Relaxed structures: Pnma MoO3(100) on Fm-3m K2O(111)

6 cells of MoO3(100) on 5 of K2O(111), with [001] along [1-21]; the film is strained by +1.2% and −0.6% in the plane and −0.6% along its normal. The learned potential PET-MAD placed the film on the substrate, for up to three pairs of terminations. DFT then relaxed up to 6 Å on each side of the interface, with the rest of the substrate held and the rest of the film rigid, and the same atoms of each slab alone.

The strained slab of Pnma MoO3(100) alone (36 Mo and 108 O atoms), relaxed in r2SCAN+rVV10:
144
Lattice="0 7.7545 0 -11.1926 -3.8772 0 0 0 33.6" pbc="T T F"
O -7.035 -0.957 6.987
O -10.771 -0.754 7.004
O -3.299 -0.754 7.004
O -7.035 2.921 6.987
O -10.771 3.124 7.004
O -3.299 3.124 7.004
Mo -7.035 -1.119 8.643
Mo -7.035 2.758 8.643
Mo -10.765 -0.597 8.662
Mo -3.305 -0.597 8.662
Mo -10.765 3.28 8.662
Mo -3.305 3.28 8.662
O -10.764 -2.737 8.889
O -7.034 1.016 8.871
O -10.764 1.14 8.89
O -3.304 1.14 8.89
O -7.033 4.894 8.876
O -3.304 5.017 8.889
O -8.899 -0.88 9.166
O -5.168 -0.881 9.166
O -8.899 2.997 9.166
O -5.169 2.998 9.166
O -1.438 3.008 9.175
O -1.437 6.886 9.175
O -10.768 -0.872 11.017
O -7.037 -0.904 11.015
O -3.305 -0.872 11.017
O -10.768 3.003 11.017
O -7.037 2.975 11.014
O -3.305 3.004 11.017
O -8.902 -2.878 11.298
O -8.905 0.999 11.298
O -5.167 0.999 11.298
O -1.441 0.999 11.3
O -5.17 4.876 11.297
O -1.439 4.876 11.3
Mo -8.902 -1.143 11.528
Mo -5.169 -1.143 11.528
Mo -8.902 2.734 11.528
Mo -5.169 2.734 11.528
Mo -1.44 2.731 11.527
Mo -1.44 6.608 11.527
O -8.902 -0.986 13.19
O -5.171 -0.986 13.19
O -8.902 2.892 13.19
O -5.171 2.892 13.19
O -1.44 2.892 13.19
O -1.44 6.769 13.19
O -10.762 -2.928 13.765
O -10.762 0.95 13.765
O -7.031 0.95 13.765
O -3.3 0.95 13.765
O -7.031 4.827 13.765
O -3.3 4.827 13.765
Mo -10.765 -3.083 15.433
Mo -10.765 0.794 15.433
Mo -7.034 0.794 15.433
Mo -3.303 0.794 15.433
Mo -7.034 4.671 15.433
Mo -3.303 4.671 15.433
O -10.767 -0.941 15.664
O -7.036 -0.942 15.664
O -3.305 -0.942 15.664
O -10.767 2.936 15.664
O -7.036 2.936 15.664
O -3.305 2.936 15.664
O -8.899 -2.814 15.948
O -8.899 1.063 15.948
O -5.168 1.063 15.948
O -1.437 1.063 15.948
O -5.168 4.94 15.948
O -1.437 4.94 15.948
O -10.761 -2.793 17.774
O -10.761 1.084 17.774
O -7.03 1.084 17.774
O -3.299 1.084 17.774
O -7.03 4.961 17.774
O -3.299 4.961 17.774
O -8.894 -0.788 18.061
O -5.163 -0.788 18.061
O -8.894 3.089 18.061
O -5.163 3.089 18.061
O -1.433 3.089 18.061
O -1.433 6.966 18.061
Mo -8.896 -2.524 18.288
Mo -8.896 1.353 18.288
Mo -5.165 1.354 18.288
Mo -1.434 1.353 18.288
Mo -5.165 5.231 18.288
Mo -1.434 5.231 18.288
O -8.899 -2.68 19.954
O -8.899 1.197 19.954
O -5.169 1.197 19.954
O -1.438 1.197 19.954
O -5.169 5.074 19.954
O -1.438 5.074 19.954
O -10.761 -0.746 20.542
O -7.031 -0.746 20.542
O -3.3 -0.746 20.542
O -10.761 3.131 20.542
O -7.031 3.132 20.542
O -3.3 3.132 20.542
Mo -10.762 -0.595 22.207
Mo -7.031 -0.596 22.207
Mo -3.3 -0.596 22.207
Mo -10.762 3.282 22.207
Mo -7.031 3.282 22.207
Mo -3.3 3.282 22.207
O -10.77 -2.74 22.44
O -10.77 1.138 22.44
O -7.039 1.137 22.44
O -3.308 1.137 22.44
O -7.039 5.015 22.44
O -3.308 5.015 22.44
O -8.903 -0.863 22.714
O -5.172 -0.863 22.714
O -8.903 3.014 22.714
O -5.172 3.014 22.714
O -1.441 3.014 22.714
O -1.441 6.891 22.714
O -10.768 -0.857 24.562
O -7.037 -0.857 24.562
O -3.306 -0.857 24.562
O -10.768 3.02 24.562
O -7.037 3.021 24.562
O -3.306 3.021 24.562
O -8.903 -2.867 24.858
O -8.903 1.01 24.858
O -5.172 1.01 24.858
O -1.441 1.01 24.858
O -5.172 4.888 24.858
O -1.441 4.888 24.858
Mo -8.9 -1.13 25.082
Mo -5.169 -1.13 25.082
Mo -8.9 2.747 25.082
Mo -5.169 2.747 25.082
Mo -1.438 2.747 25.082
Mo -1.438 6.624 25.082
O -8.901 -0.97 26.739
O -5.17 -0.97 26.739
O -8.901 2.907 26.739
O -5.17 2.907 26.739
O -1.439 2.907 26.739
O -1.439 6.784 26.739
